Relaxed structures from a DFT study of interstitial H in amorphous In-Ga-Zn oxide (In:Ga:Zn = 2:3:1)

They can include metastable forms and reference structures, such as a clean host or a free molecule. Learned potentials proposed many of the starting structures, and made any amorphous part.

A periodic cell (Ga36HIn24O102Zn12, charge +1), relaxed in HSE06:
175
Lattice="12.9499 0 0 0 12.9499 0 0 0 12.9499" pbc="T T T"
In 11.635 3.129 0.15
O 7.912 6.38 0.208
O 0.241 6.892 0.191
Ga 0.327 12.782 0.365
O 0.279 1.776 0.527
Zn 9.979 10.366 0.452
O 6.297 8.806 0.61
O 4.976 0.73 0.738
Zn 9.583 5.601 0.796
O 6.71 11.397 0.976
In 6.543 5.163 1.267
O 1.511 11.483 1.26
O 3.053 5.55 1.447
O 10.119 2.025 1.484
H 1.948 9.74 1.545
O 9.48 11.976 1.518
In 3.001 0.151 1.644
O 2.632 2.431 1.56
Ga 8.369 2.508 1.571
In 12.177 8.352 1.574
O 5.444 3.388 1.68
O 12.55 4.16 1.746
O 1.939 8.781 1.766
O 12.118 12.566 1.835
In 1.031 5.609 1.859
Ga 7.78 12.476 1.937
O 10.439 6.864 1.952
In 3.947 7.735 2.073
Ga 6.595 9.845 2.142
O 8.274 4.267 2.192
O 10.178 9.541 2.252
O 7.428 1.197 2.48
O 5.627 6.497 2.55
Ga 10.897 0.786 2.578
Zn 5.517 1.423 2.617
In 0.76 2.449 2.621
In 3.667 3.936 2.763
O 4.897 9.569 2.822
O 7.694 8.465 3.036
O 0.144 7.001 3.071
Ga 9.492 8.061 3.084
In 0.53 11.645 3.185
O 4.262 12.555 3.187
O 1.62 0.558 3.277
O 12.804 9.588 3.264
Ga 9.596 11.055 3.263
O 7.622 11.208 3.382
Zn 11.483 6.003 3.528
O 12.026 1.883 3.605
O 1.63 4.181 3.63
Ga 1.504 8.687 3.825
Ga 6.695 7.144 3.886
Ga 4.044 10.842 3.851
O 4.424 2.193 4.023
O 3.029 7.622 3.964
O 10.197 12.702 3.97
Ga 8.517 4.278 4.082
O 2.235 10.557 4.211
O 9.26 2.526 4.429
O 8.111 6.111 4.451
O 10.608 7.578 4.547
Zn 3.114 0.852 4.567
O 4.428 4.813 4.58
O 10.307 4.914 4.592
O 9.964 10.148 4.801
O 7.035 3.496 5.014
In 11.204 3.039 5.07
In 11.814 9.296 5.189
O 12.559 11.592 5.226
Zn 6.878 11.715 5.197
Ga 5.215 3.312 5.281
O 5.772 7.672 5.361
O 4.999 11.065 5.394
Ga 1.458 4.36 5.507
In 3.945 6.552 5.565
Ga 11.01 12.641 5.642
Ga 8.03 2.033 5.708
Ga 9.502 6.581 5.727
O 0.798 8.714 5.65
O 6.944 0.585 5.848
O 12.607 4.309 6.037
O 2.473 2.997 6.087
O 1.95 6.045 6.116
O 2.424 0.22 6.213
O 11.231 1.377 6.327
In 1.385 11.403 6.336
O 8.66 8.177 6.361
Ga 9.376 10.007 6.543
O 7.546 10.404 6.57
Ga 6.846 8.456 6.669
Ga 1.07 7.448 6.944
O 5.29 2.799 7.045
O 10.072 11.803 6.997
Ga 4.392 10.752 7.073
Ga 2.089 1.73 7.3
O 11.106 9.423 7.261
O 8.748 2.499 7.377
O 9.785 5.944 7.411
O 2.711 10.264 7.399
Zn 5.859 0.862 7.473
O 12.318 6.973 7.543
O 4.424 5.989 7.592
Ga 12.227 5.101 7.707
O 5.448 9.312 7.678
O 5.214 12.056 8.132
In 10.678 1.921 8.238
Ga 4.966 4.254 8.171
O 6.977 7.299 8.204
O 0.503 1.797 8.286
Zn 6.731 10.798 8.302
O 0.506 11.653 8.252
O 2.086 7.787 8.43
In 11.473 11.195 8.477
Ga 8.725 6.902 8.583
O 0.809 4.902 8.721
O 3.103 1.148 8.783
O 11.319 3.844 8.761
Ga 7.708 2.741 8.898
Ga 11.553 8.005 8.948
In 5.078 7.733 9.044
O 7.067 1.007 9.08
O 3.42 3.912 9.083
In 2.58 5.852 9.134
O 6.506 4.112 9.194
O 11.232 0.267 9.303
O 9.697 8.401 9.279
In 2.068 9.752 9.409
In 1.15 0.244 9.587
O 12.616 9.393 9.625
O 8.028 10.96 9.625
Zn 0.331 3.296 9.696
Zn 4.336 12.74 9.875
O 9.113 2.892 10.082
O 8.632 5.871 10.127
O 3.985 9.125 10.124
Ga 3.289 2.472 10.179
O 2.577 11.755 10.192
O 4.525 6.112 10.277
O 11.64 6.602 10.298
Ga 7.486 12.634 10.31
Ga 9.2 9.783 10.412
In 10.367 4.751 10.47
O 10.69 10.909 10.569
In 6.658 5.649 10.705
O 1.484 2.071 10.788
O 4.751 1.614 10.86
O 6.501 7.843 11.028
O 5.906 12.087 11.059
Ga 10.827 12.863 11.058
O 1.866 6.272 11.155
O 8.895 0.159 11.355
O 12.474 4.242 11.413
Ga 0.048 6.013 11.42
Ga 12.476 10.175 11.379
O 1.376 9.683 11.582
Ga 9.075 2.032 11.719
O 12.606 12.159 11.665
O 10.887 1.625 11.815
In 4.888 9.076 11.962
O 3.252 3.472 12.051
O 8.87 9.316 12.148
Zn 2.433 11.305 12.121
In 3.633 5.559 12.204
O 5.696 4.77 12.332
O 9.946 4.237 12.494
Zn 1.803 8.041 12.516
Ga 7.602 8.051 12.521
In 5.32 2.585 12.596
O 2.23 0.342 12.658
Ga 1.962 2.217 12.652
O 7.624 2.41 12.806
Ga 5.431 12.107 12.813
O 3.713 7.622 12.913
O 11.724 9.604 12.938
O 4.14 10.817 12.859

A periodic cell (Ga36HIn24O102Zn12, charge +1), relaxed in r2SCAN:
175
Lattice="12.9499 0 0 0 12.9499 0 0 0 12.9499" pbc="T T T"
O 11.732 9.641 0.003
In 11.618 3.141 0.181
O 7.928 6.369 0.198
O 0.25 6.909 0.192
Ga 0.353 12.797 0.351
O 0.275 1.804 0.542
Zn 9.982 10.391 0.451
O 6.285 8.771 0.633
O 4.999 0.741 0.706
Zn 9.589 5.586 0.815
O 6.755 11.372 0.934
In 6.551 5.154 1.256
O 1.536 11.487 1.258
O 3.076 5.556 1.434
O 10.099 2.016 1.475
H 1.975 9.745 1.54
O 9.503 12.002 1.523
O 2.638 2.454 1.56
Ga 8.343 2.5 1.597
In 12.187 8.361 1.574
In 3.03 0.158 1.657
O 5.471 3.374 1.69
O 12.492 4.213 1.809
O 1.96 8.78 1.76
O 12.132 12.552 1.804
In 1.052 5.62 1.864
O 10.447 6.856 1.944
Ga 7.781 12.475 1.922
In 3.978 7.745 2.058
Ga 6.603 9.843 2.143
O 8.291 4.27 2.201
O 10.181 9.54 2.244
Ga 10.874 0.744 2.541
O 7.42 1.181 2.515
In 0.755 2.462 2.62
O 5.625 6.467 2.571
Zn 5.498 1.311 2.668
In 3.705 3.943 2.755
O 4.921 9.551 2.853
O 7.707 8.457 3.037
O 0.155 7.008 3.087
Ga 9.505 8.051 3.087
O 4.402 12.506 3.065
In 0.547 11.654 3.186
O 1.654 0.576 3.3
O 12.822 9.592 3.259
Ga 9.59 11.036 3.271
O 7.623 11.201 3.373
Zn 11.502 5.948 3.477
O 12.021 1.841 3.573
O 1.643 4.194 3.626
Ga 1.529 8.689 3.812
Ga 4.075 10.877 3.842
Ga 6.705 7.139 3.889
O 4.418 2.175 4.037
O 3.032 7.594 3.954
O 10.196 12.68 3.968
Ga 8.527 4.272 4.089
O 2.263 10.565 4.194
O 9.272 2.499 4.399
O 8.122 6.109 4.467
O 10.636 7.552 4.537
O 4.431 4.784 4.609
O 10.312 4.905 4.584
Zn 2.91 1.148 4.71
O 9.947 10.104 4.802
In 11.215 3.02 5.038
O 7.077 3.493 5.067
In 11.826 9.272 5.178
O 12.557 11.556 5.217
Zn 6.894 11.716 5.189
Ga 5.264 3.289 5.273
O 5.783 7.681 5.363
O 5.02 11.092 5.396
Ga 1.427 4.355 5.501
In 3.958 6.551 5.564
Ga 11.021 12.611 5.631
Ga 8.088 2.004 5.724
Ga 9.543 6.557 5.723
O 0.839 8.742 5.658
O 6.969 0.578 5.853
O 2.299 2.84 5.998
O 12.581 4.313 6.04
O 1.958 6.015 6.13
O 2.368 0.184 6.253
O 11.303 1.344 6.283
In 1.39 11.329 6.326
O 8.692 8.14 6.422
Ga 9.388 9.993 6.559
O 7.557 10.392 6.561
Ga 6.86 8.45 6.676
Ga 1.093 7.449 6.938
O 5.239 2.76 7.035
O 10.078 11.791 6.997
Ga 4.406 10.769 7.071
O 11.129 9.406 7.262
Ga 1.956 1.664 7.35
O 8.846 2.478 7.375
O 9.859 5.931 7.42
O 2.742 10.228 7.398
Zn 5.866 0.866 7.471
O 12.333 6.995 7.517
O 4.429 5.973 7.586
Ga 12.173 5.13 7.704
O 5.468 9.325 7.684
O 5.216 12.073 8.143
In 10.855 1.901 8.214
Ga 4.977 4.233 8.164
O 6.972 7.266 8.198
O 0.37 1.789 8.347
Zn 6.744 10.81 8.3
O 0.534 11.628 8.275
O 2.108 7.787 8.426
Ga 8.744 6.924 8.548
In 11.485 11.175 8.488
O 0.79 4.895 8.693
O 2.996 1.131 8.812
O 11.319 3.858 8.788
Ga 7.772 2.728 8.879
Ga 11.555 8.019 8.924
O 3.406 3.889 9.044
In 5.063 7.736 9.034
O 7.09 1.008 9.063
In 2.574 5.836 9.114
O 6.537 4.094 9.154
O 11.238 0.223 9.322
O 9.698 8.427 9.268
In 2.058 9.772 9.407
O 12.615 9.4 9.627
O 8.055 10.977 9.609
In 1.064 0.22 9.698
Zn 0.309 3.343 9.742
Zn 4.312 12.739 9.879
O 9.099 2.929 10.128
O 8.649 5.911 10.112
O 3.978 9.139 10.12
Ga 3.263 2.468 10.174
O 2.58 11.757 10.232
O 4.534 6.094 10.258
O 11.644 6.619 10.28
Ga 7.483 12.641 10.308
Ga 9.194 9.784 10.428
In 10.351 4.758 10.485
O 10.691 10.905 10.622
In 6.675 5.647 10.671
O 4.743 1.601 10.818
O 1.443 2.105 10.811
O 6.513 7.86 11.018
O 5.9 12.06 11.043
O 1.866 6.276 11.14
Ga 10.801 12.855 11.078
O 8.88 0.163 11.381
O 12.46 4.271 11.447
Ga 0.045 6.044 11.419
Ga 12.482 10.178 11.384
O 1.376 9.684 11.596
O 12.659 12.191 11.62
Ga 9.075 2.046 11.746
O 10.899 1.624 11.816
In 4.908 9.097 11.949
O 3.266 3.473 12.031
In 3.648 5.565 12.191
O 8.868 9.323 12.169
Zn 2.448 11.295 12.151
O 5.712 4.76 12.31
O 9.912 4.219 12.511
Zn 1.82 8.047 12.512
Ga 7.604 8.045 12.527
In 5.34 2.574 12.577
O 2.233 0.366 12.661
Ga 1.966 2.244 12.663
O 7.609 2.399 12.826
Ga 5.444 12.105 12.809
O 3.723 7.63 12.891
O 4.149 10.814 12.896

A periodic cell (Ga36HIn24O102Zn12, charge +1), relaxed in HSE06:
175
Lattice="12.9499 0 0 0 12.9499 0 0 0 12.9499" pbc="T T T"
O 11.745 9.62 0
In 11.631 3.127 0.154
O 7.919 6.372 0.229
O 0.25 6.904 0.191
Zn 9.985 10.357 0.45
Ga 0.348 12.783 0.357
O 0.281 1.779 0.522
O 6.298 8.786 0.616
O 4.987 0.739 0.7
Zn 9.586 5.594 0.816
O 6.737 11.379 0.954
In 6.546 5.149 1.263
O 1.531 11.488 1.27
O 3.062 5.543 1.44
O 10.101 2.007 1.47
O 9.496 11.975 1.514
O 2.637 2.434 1.558
Ga 8.348 2.494 1.596
In 12.19 8.356 1.581
H 1.974 9.736 1.551
In 3.015 0.158 1.663
O 5.455 3.384 1.681
O 12.553 4.172 1.74
O 1.964 8.778 1.771
O 12.142 12.559 1.825
In 1.044 5.616 1.856
Ga 7.789 12.465 1.927
O 10.448 6.863 1.953
In 3.968 7.734 2.074
Ga 6.596 9.841 2.138
O 8.276 4.257 2.207
O 10.192 9.535 2.252
O 7.415 1.174 2.493
Ga 10.895 0.765 2.55
In 0.754 2.461 2.593
O 5.631 6.478 2.562
Zn 5.49 1.296 2.659
In 3.693 3.932 2.747
O 4.917 9.545 2.848
O 7.706 8.462 3.031
O 4.392 12.488 3.04
O 0.146 6.994 3.07
Ga 9.501 8.056 3.083
In 0.554 11.647 3.19
O 1.644 0.578 3.298
O 12.829 9.584 3.266
Ga 9.602 11.044 3.26
O 7.634 11.202 3.377
Zn 11.488 5.996 3.52
O 12.024 1.881 3.564
O 1.64 4.178 3.619
Ga 1.539 8.704 3.828
Ga 4.072 10.873 3.837
Ga 6.706 7.147 3.883
O 4.419 2.175 4.032
O 3.034 7.598 3.964
O 10.212 12.689 3.957
Ga 8.533 4.277 4.089
O 2.263 10.562 4.2
O 9.274 2.513 4.417
O 8.122 6.112 4.453
O 10.616 7.572 4.549
O 4.421 4.779 4.596
O 10.315 4.907 4.586
Zn 2.877 1.183 4.712
O 9.98 10.143 4.8
In 11.215 3.03 5.037
O 7.082 3.503 5.069
In 11.829 9.28 5.184
O 12.574 11.564 5.219
Zn 6.89 11.725 5.193
Ga 5.27 3.291 5.258
O 5.781 7.668 5.361
O 5.007 11.096 5.393
Ga 1.43 4.356 5.485
In 3.96 6.537 5.558
Ga 11.025 12.611 5.623
Ga 8.089 2.022 5.737
Ga 9.504 6.588 5.73
O 0.822 8.713 5.655
O 6.977 0.593 5.854
O 2.292 2.846 6.003
O 12.591 4.305 6.041
O 1.962 6.01 6.125
O 2.353 0.205 6.26
O 11.304 1.35 6.271
O 8.662 8.184 6.358
In 1.379 11.368 6.354
Ga 9.385 10.005 6.539
O 7.555 10.413 6.571
Ga 6.848 8.47 6.665
Ga 1.087 7.434 6.94
O 5.24 2.777 7.022
O 10.092 11.791 6.989
Ga 4.398 10.771 7.069
O 11.119 9.409 7.258
Ga 1.955 1.68 7.358
O 8.85 2.473 7.39
O 9.794 5.962 7.417
O 2.725 10.256 7.41
Zn 5.877 0.872 7.469
O 12.335 6.969 7.543
O 4.436 5.98 7.582
Ga 12.225 5.103 7.715
O 5.453 9.327 7.677
O 5.211 12.076 8.137
In 10.871 1.902 8.196
Ga 4.982 4.239 8.156
O 6.979 7.31 8.199
Zn 6.736 10.812 8.303
O 0.507 11.658 8.278
O 0.375 1.785 8.361
O 2.1 7.777 8.427
In 11.476 11.175 8.485
Ga 8.727 6.92 8.584
O 0.824 4.874 8.705
O 3.001 1.145 8.812
O 11.31 3.862 8.775
Ga 7.778 2.735 8.888
Ga 11.554 8.007 8.938
In 5.078 7.73 9.031
O 7.091 1.018 9.069
O 3.425 3.901 9.057
O 6.541 4.105 9.142
In 2.586 5.841 9.131
O 11.194 0.226 9.304
O 9.7 8.418 9.275
In 2.083 9.75 9.416
O 12.612 9.395 9.626
O 8.035 10.969 9.627
In 1.103 0.217 9.684
Zn 0.316 3.33 9.76
Zn 4.326 12.746 9.883
O 9.082 2.954 10.15
O 8.632 5.903 10.135
O 3.99 9.111 10.123
Ga 3.274 2.479 10.178
O 2.586 11.746 10.215
O 4.53 6.1 10.263
O 11.644 6.605 10.291
Ga 7.487 12.646 10.309
Ga 9.196 9.786 10.423
In 10.348 4.758 10.483
O 10.691 10.906 10.608
In 6.659 5.629 10.679
O 4.746 1.62 10.827
O 1.467 2.083 10.81
O 6.504 7.829 11.03
O 5.907 12.093 11.054
Ga 10.803 12.859 11.062
O 1.868 6.264 11.15
O 8.885 0.168 11.371
O 12.47 4.26 11.43
Ga 0.046 6.03 11.427
Ga 12.484 10.175 11.38
O 1.382 9.677 11.583
O 12.647 12.178 11.63
Ga 9.074 2.041 11.744
O 10.893 1.622 11.809
O 3.26 3.47 12.042
In 4.902 9.063 11.957
Zn 2.452 11.291 12.142
In 3.644 5.555 12.199
O 8.873 9.3 12.154
O 5.706 4.761 12.317
O 9.952 4.241 12.512
Zn 1.818 8.039 12.516
Ga 7.604 8.033 12.524
In 5.337 2.572 12.587
O 2.237 0.344 12.667
Ga 1.976 2.219 12.66
O 7.617 2.408 12.827
Ga 5.44 12.1 12.814
O 3.722 7.612 12.911
O 4.159 10.797 12.858

A periodic cell (Ga36HIn24O102Zn12, charge +1), relaxed in r2SCAN:
175
Lattice="12.9499 0 0 0 12.9499 0 0 0 12.9499" pbc="T T T"
O 11.715 9.642 0.026
In 11.68 3.095 0.12
O 7.957 6.362 0.197
O 0.201 6.89 0.171
Ga 0.045 12.754 0.423
O 0.336 1.658 0.492
Zn 9.946 10.337 0.47
O 6.296 8.766 0.601
O 5.154 0.834 0.78
Zn 9.602 5.519 0.793
O 6.69 11.394 0.83
O 1.434 11.724 1.13
In 6.573 5.24 1.326
O 3.066 5.516 1.445
O 10.145 2.05 1.522
O 9.445 11.945 1.489
In 3.017 0.24 1.642
O 2.642 2.454 1.561
Ga 8.379 2.509 1.63
In 12.181 8.331 1.607
O 12.646 4.116 1.666
O 5.519 3.467 1.822
Ga 7.732 12.469 1.838
In 1.044 5.683 1.871
O 1.87 8.447 1.87
O 10.41 6.803 1.955
O 11.993 12.546 1.953
In 3.883 7.71 2.11
Ga 6.565 9.854 2.094
O 8.329 4.29 2.211
O 10.166 9.517 2.268
O 7.468 1.167 2.531
In 0.765 2.47 2.623
O 5.58 6.501 2.609
Ga 10.839 0.85 2.706
Zn 5.542 1.258 2.765
In 3.691 3.953 2.796
O 4.882 9.548 2.782
O 7.675 8.464 3.018
O 4.389 12.486 3.002
O 0.037 6.926 3.144
Ga 9.459 8.015 3.054
O 12.802 9.603 3.247
Ga 9.56 11.059 3.248
In 0.56 11.643 3.169
O 1.65 0.582 3.332
O 7.57 11.194 3.31
Zn 11.428 5.961 3.587
O 12.052 1.896 3.665
O 1.649 4.175 3.662
Ga 1.538 8.694 3.768
Ga 4.044 10.861 3.775
Ga 6.678 7.172 3.903
O 10.094 12.723 4.025
O 4.417 2.158 4.053
Ga 8.521 4.282 4.104
O 3.067 7.655 4.09
O 2.235 10.594 4.166
O 9.283 2.497 4.4
O 8.094 6.118 4.463
O 10.563 7.584 4.548
O 4.41 4.789 4.649
Zn 2.883 1.163 4.743
O 10.276 4.905 4.683
O 9.972 10.208 4.819
O 7.057 3.468 5.011
Zn 6.861 11.689 5.142
In 11.199 3.017 5.153
In 11.812 9.279 5.154
O 12.544 11.602 5.218
Ga 5.247 3.293 5.28
O 5.002 11.025 5.327
O 5.777 7.675 5.387
Ga 1.468 4.313 5.535
In 3.951 6.557 5.615
O 0.812 8.725 5.625
Ga 8.038 1.971 5.664
Ga 10.975 12.597 5.671
O 6.901 0.559 5.805
Ga 9.49 6.579 5.752
O 2.398 2.822 6.037
O 12.611 4.299 6.039
O 1.958 5.978 6.186
O 2.553 0.159 6.339
In 1.381 11.398 6.328
O 11.219 1.329 6.384
O 8.659 8.179 6.375
Ga 9.366 9.992 6.545
O 7.535 10.413 6.557
Ga 6.848 8.436 6.683
Ga 1.069 7.442 6.906
O 5.268 2.775 7.045
Ga 4.365 10.675 6.979
O 10.026 11.793 7.064
O 8.735 2.491 7.334
O 11.105 9.388 7.252
Zn 5.779 0.833 7.431
O 9.799 5.953 7.449
O 2.692 10.239 7.411
Ga 2.222 1.657 7.451
O 12.31 6.975 7.5
O 4.426 5.984 7.62
Ga 12.205 5.106 7.696
O 5.433 9.28 7.656
O 5.18 11.992 8.059
Ga 4.97 4.246 8.174
O 6.973 7.278 8.215
O 0.457 11.661 8.211
O 0.606 1.79 8.326
In 10.606 1.905 8.281
Zn 6.711 10.774 8.27
O 2.062 7.774 8.423
In 11.458 11.147 8.483
Ga 8.713 6.895 8.618
O 11.319 3.821 8.741
O 0.794 4.877 8.681
O 3.334 1.139 8.909
Ga 7.681 2.737 8.853
Ga 11.524 8.007 8.899
O 7.04 0.994 8.991
O 3.385 3.858 9.016
O 6.558 4.171 9.12
In 2.568 5.823 9.101
In 5.072 7.73 9.067
O 9.66 8.431 9.267
O 11.353 0.293 9.358
In 2.016 9.688 9.434
O 12.578 9.401 9.636
In 0.872 0.216 9.695
Zn 0.364 3.308 9.697
Zn 4.087 12.386 9.656
O 7.823 10.913 9.76
O 9.12 2.842 10.033
O 4.007 9.203 10.097
Ga 3.343 2.496 10.236
O 8.644 5.875 10.17
O 2.365 11.712 10.196
O 4.525 6.079 10.271
O 11.646 6.612 10.257
Ga 7.399 12.664 10.283
In 10.389 4.752 10.449
Ga 9.131 9.78 10.423
O 10.607 10.927 10.553
H 5.432 1.231 10.666
In 6.65 5.632 10.724
O 1.488 2.056 10.799
O 5.163 2.165 10.767
O 6.501 7.838 11.012
O 5.681 12.496 10.986
O 1.862 6.147 11.102
Ga 10.72 12.834 11.051
O 8.815 0.206 11.312
O 12.443 4.245 11.38
Ga 0.059 6.035 11.409
Ga 12.468 10.138 11.403
O 1.352 9.675 11.631
O 12.565 12.16 11.648
Ga 9.072 2.102 11.745
O 10.861 1.562 11.865
O 3.305 3.428 12.028
In 4.864 9.063 11.975
In 3.592 5.586 12.208
O 8.882 9.283 12.159
Zn 2.358 11.379 12.191
O 5.679 4.851 12.404
O 2.779 0.435 12.512
O 9.922 4.147 12.463
Ga 7.605 8.026 12.512
Ga 2.035 2.138 12.641
In 5.376 2.706 12.785
Zn 1.767 8.24 12.845
O 4.123 10.836 12.784
Ga 5.327 12.198 12.793
O 7.643 2.451 12.861
O 3.675 7.635 12.903

A periodic cell (Ga36HIn24O102Zn12, charge +1), relaxed in HSE06:
175
Lattice="12.9499 0 0 0 12.9499 0 0 0 12.9499" pbc="T T T"
O 11.725 9.618 0.023
In 11.681 3.088 0.108
O 7.945 6.373 0.221
O 0.21 6.886 0.171
Ga 0.046 12.753 0.427
O 0.338 1.652 0.478
Zn 9.951 10.31 0.472
O 6.307 8.792 0.583
O 5.142 0.842 0.769
Zn 9.591 5.532 0.789
O 6.676 11.409 0.855
O 1.427 11.723 1.139
In 6.565 5.242 1.326
O 3.05 5.506 1.446
O 10.143 2.048 1.529
O 9.443 11.928 1.488
In 2.996 0.238 1.649
O 2.636 2.441 1.563
Ga 8.38 2.508 1.629
O 12.675 4.098 1.628
In 12.186 8.325 1.615
O 5.5 3.486 1.809
In 1.037 5.674 1.858
O 1.881 8.446 1.882
Ga 7.742 12.463 1.851
O 10.407 6.816 1.952
O 12.005 12.556 1.963
In 3.878 7.706 2.124
Ga 6.56 9.857 2.09
O 8.309 4.282 2.215
O 10.174 9.517 2.275
O 7.458 1.165 2.513
In 0.762 2.469 2.607
O 5.588 6.517 2.596
Ga 10.853 0.859 2.709
Zn 5.527 1.245 2.75
In 3.678 3.946 2.789
O 4.88 9.547 2.778
O 7.676 8.468 3.013
O 4.372 12.475 2.978
O 0.029 6.912 3.116
Ga 9.458 8.022 3.052
Ga 9.571 11.063 3.246
In 0.563 11.637 3.172
O 1.637 0.585 3.33
O 12.806 9.6 3.252
O 7.582 11.195 3.318
Zn 11.41 5.979 3.585
O 12.05 1.928 3.654
O 1.644 4.158 3.658
Ga 1.549 8.704 3.776
Ga 4.04 10.859 3.769
Ga 6.682 7.178 3.897
O 4.416 2.16 4.046
O 10.114 12.726 4.021
Ga 8.52 4.284 4.104
O 3.076 7.66 4.099
O 2.234 10.59 4.161
O 9.278 2.507 4.419
O 8.096 6.12 4.451
O 10.555 7.593 4.55
O 4.402 4.785 4.633
Zn 2.857 1.191 4.744
O 10.275 4.904 4.678
O 9.998 10.225 4.819
O 7.059 3.477 5.02
In 11.196 3.023 5.147
In 11.817 9.276 5.155
O 12.562 11.611 5.222
Zn 6.857 11.693 5.153
Ga 5.249 3.296 5.265
O 4.989 11.03 5.324
O 5.782 7.656 5.387
Ga 1.464 4.312 5.526
In 3.953 6.543 5.606
O 0.797 8.689 5.615
Ga 8.036 1.986 5.68
Ga 9.472 6.591 5.748
Ga 10.984 12.599 5.67
O 6.909 0.569 5.813
O 2.386 2.826 6.042
O 12.612 4.29 6.043
O 1.959 5.973 6.177
O 2.541 0.174 6.341
O 8.646 8.197 6.344
O 11.214 1.338 6.376
In 1.371 11.433 6.354
Ga 9.37 9.994 6.532
O 7.54 10.416 6.563
Ga 6.843 8.442 6.675
Ga 1.066 7.427 6.909
O 5.261 2.792 7.031
Ga 4.356 10.673 6.975
O 10.043 11.79 7.058
O 11.103 9.39 7.249
Zn 5.784 0.841 7.434
O 8.736 2.483 7.351
O 9.761 5.969 7.44
O 2.677 10.26 7.415
Ga 2.228 1.667 7.458
O 12.315 6.958 7.529
O 4.428 5.988 7.613
O 5.421 9.277 7.644
Ga 12.234 5.088 7.704
O 5.174 11.987 8.053
Ga 4.971 4.251 8.166
O 6.979 7.312 8.221
O 0.431 11.682 8.213
O 0.62 1.787 8.341
In 10.613 1.913 8.27
Zn 6.702 10.768 8.268
O 2.057 7.766 8.425
In 11.452 11.14 8.483
Ga 8.707 6.894 8.63
O 11.31 3.828 8.739
O 0.816 4.865 8.686
O 3.349 1.154 8.904
Ga 7.686 2.742 8.866
Ga 11.53 7.995 8.922
O 7.037 1.004 8.998
O 3.401 3.87 9.032
O 6.553 4.17 9.12
In 2.574 5.825 9.116
In 5.077 7.724 9.057
O 9.668 8.423 9.276
O 11.344 0.311 9.353
In 2.037 9.674 9.442
O 12.578 9.398 9.645
In 0.88 0.212 9.689
Zn 0.378 3.302 9.713
Zn 4.088 12.396 9.652
O 7.816 10.914 9.76
O 9.117 2.852 10.046
O 4.014 9.177 10.097
Ga 3.355 2.501 10.238
O 8.632 5.862 10.171
O 2.36 11.707 10.179
O 4.523 6.089 10.27
O 11.647 6.6 10.275
Ga 7.397 12.665 10.278
Ga 9.133 9.786 10.415
In 10.386 4.752 10.451
O 10.604 10.935 10.533
H 5.43 1.222 10.701
In 6.638 5.628 10.719
O 1.513 2.04 10.799
O 5.161 2.155 10.79
O 6.494 7.819 11.021
O 5.688 12.51 10.992
Ga 10.721 12.839 11.038
O 1.866 6.123 11.11
O 8.817 0.208 11.294
O 12.448 4.233 11.374
Ga 0.064 6.02 11.418
Ga 12.482 10.134 11.408
O 1.363 9.67 11.628
Ga 9.068 2.091 11.742
O 12.555 12.149 11.658
O 10.851 1.552 11.88
O 3.308 3.425 12.037
In 4.861 9.04 11.976
O 8.882 9.277 12.144
In 3.595 5.58 12.213
Zn 2.367 11.375 12.187
O 5.681 4.856 12.4
O 2.771 0.419 12.528
O 9.95 4.166 12.464
Ga 7.604 8.025 12.508
Ga 2.044 2.127 12.641
O 4.141 10.828 12.746
In 5.379 2.711 12.79
Ga 5.327 12.201 12.796
O 7.654 2.458 12.861
O 3.683 7.621 12.917
Zn 1.773 8.235 12.857
